Relaxed crystal structures

Hf4Ir2In5 (P2/m), relaxed in r2SCAN:
{"group": "P2/m", "cell": {"a": 7.584, "b": 3.252, "c": 9.352, "beta": 93.69}, "sites": [["Hf", "2m", 0.2913, 0, 0.5659], ["Hf", "2m", 0.3095, 0, 0.1449], ["Ir", "2n", 0.4172, 0.5, 0.3604], ["In", "1b", 0, 0.5, 0], ["In", "2n", 0.0337, 0.5, 0.3296], ["In", "2n", 0.3439, 0.5, 0.8627]]}

Rh2HfIn (Fm-3m), relaxed in r2SCAN:
{"group": "Fm-3m", "cell": {"a": 6.439}, "sites": [["Hf", "4a", 0, 0, 0], ["In", "4b", 0.5, 0.5, 0.5], ["Rh", "8c", 0.25, 0.25, 0.25]]}

HfRuRhIn (F-43m), relaxed in r2SCAN:
{"group": "F-43m", "cell": {"a": 6.417}, "sites": [["Hf", "4a", 0, 0, 0], ["Ru", "4c", 0.25, 0.25, 0.25], ["Rh", "4d", 0.75, 0.75, 0.75], ["In", "4b", 0.5, 0.5, 0.5]]}

Ir2HfIn (I4/mmm), relaxed in r2SCAN:
{"group": "I4/mmm", "cell": {"a": 4.315, "c": 7.239}, "sites": [["Hf", "2a", 0, 0, 0], ["In", "2b", 0, 0, 0.5], ["Ir", "4d", 0, 0.5, 0.25]]}

HfRuRh2In2 (Cmmm), relaxed in r2SCAN:
{"group": "Cmmm", "cell": {"a": 4.444, "b": 13.404, "c": 3.328}, "sites": [["Hf", "2a", 0, 0, 0], ["In", "4i", 0, 0.3342, 0], ["Ru", "2c", 0.5, 0, 0.5], ["Rh", "4j", 0, 0.1646, 0.5]]}

HfPd3In2 (P4/mmm), relaxed in r2SCAN:
{"group": "P4/mmm", "cell": {"a": 3.369, "c": 9.443}, "sites": [["Hf", "1a", 0, 0, 0], ["Pd", "2h", 0.5, 0.5, 0.1541], ["In", "2g", 0, 0, 0.3341], ["Pd", "1d", 0.5, 0.5, 0.5]]}

HfRuRh2In2 (P4mm), relaxed in r2SCAN:
{"group": "P4mm", "cell": {"a": 3.242, "c": 9.495}, "sites": [["Hf", "1a", 0, 0, 0], ["Ru", "1b", 0.5, 0.5, 0.1586], ["In", "1a", 0, 0, 0.3304], ["Rh", "1b", 0.5, 0.5, 0.498], ["In", "1a", 0, 0, 0.6619], ["Rh", "1b", 0.5, 0.5, 0.8322]]}

HfRuRh2In2 (P4mm), relaxed in PBEsol:
{"group": "P4mm", "cell": {"a": 3.228, "c": 9.426}, "sites": [["Hf", "1a", 0, 0, 0], ["Ru", "1b", 0.5, 0.5, 0.1586], ["In", "1a", 0, 0, 0.3303], ["Rh", "1b", 0.5, 0.5, 0.4979], ["In", "1a", 0, 0, 0.6621], ["Rh", "1b", 0.5, 0.5, 0.8321]]}

HfRu2PdIn2 (P4/mmm), relaxed in r2SCAN:
{"group": "P4/mmm", "cell": {"a": 3.253, "c": 9.559}, "sites": [["Hf", "1a", 0, 0, 0], ["Ru", "2h", 0.5, 0.5, 0.1644], ["In", "2g", 0, 0, 0.3282], ["Pd", "1d", 0.5, 0.5, 0.5]]}

HfRu2RhIn2 (P4/mmm), relaxed in r2SCAN:
{"group": "P4/mmm", "cell": {"a": 3.225, "c": 9.56}, "sites": [["Hf", "1a", 0, 0, 0], ["Ru", "2h", 0.5, 0.5, 0.1645], ["In", "2g", 0, 0, 0.332], ["Rh", "1d", 0.5, 0.5, 0.5]]}

HfRu2PtIn2 (P4/mmm), relaxed in r2SCAN:
{"group": "P4/mmm", "cell": {"a": 3.272, "c": 9.485}, "sites": [["Hf", "1a", 0, 0, 0], ["Ru", "2h", 0.5, 0.5, 0.1652], ["In", "2g", 0, 0, 0.3281], ["Pt", "1d", 0.5, 0.5, 0.5]]}

HfRuRh2In2 (P4/nmm), relaxed in r2SCAN:
{"group": "P4/nmm", "origin": 1, "cell": {"a": 4.544, "c": 9.597}, "sites": [["Ru", "2a", 0, 0, 0], ["Hf", "2c", 0, 0.5, 0.1627], ["In", "2c", 0, 0.5, 0.8347], ["In", "2c", 0, 0.5, 0.5008], ["Rh", "4f", 0, 0, 0.3347]]}

HfRuRh2In2 (P3m1), relaxed in r2SCAN:
{"group": "P3m1", "cell": {"a": 4.532, "c": 5.569}, "sites": [["Hf", "1a", 0, 0, 0], ["Ru", "1b", "1/3", "2/3", 0.1632], ["In", "1c", "2/3", "1/3", 0.3296], ["Rh", "1a", 0, 0, 0.4959], ["In", "1b", "1/3", "2/3", 0.6664], ["Rh", "1c", "2/3", "1/3", 0.8326]]}
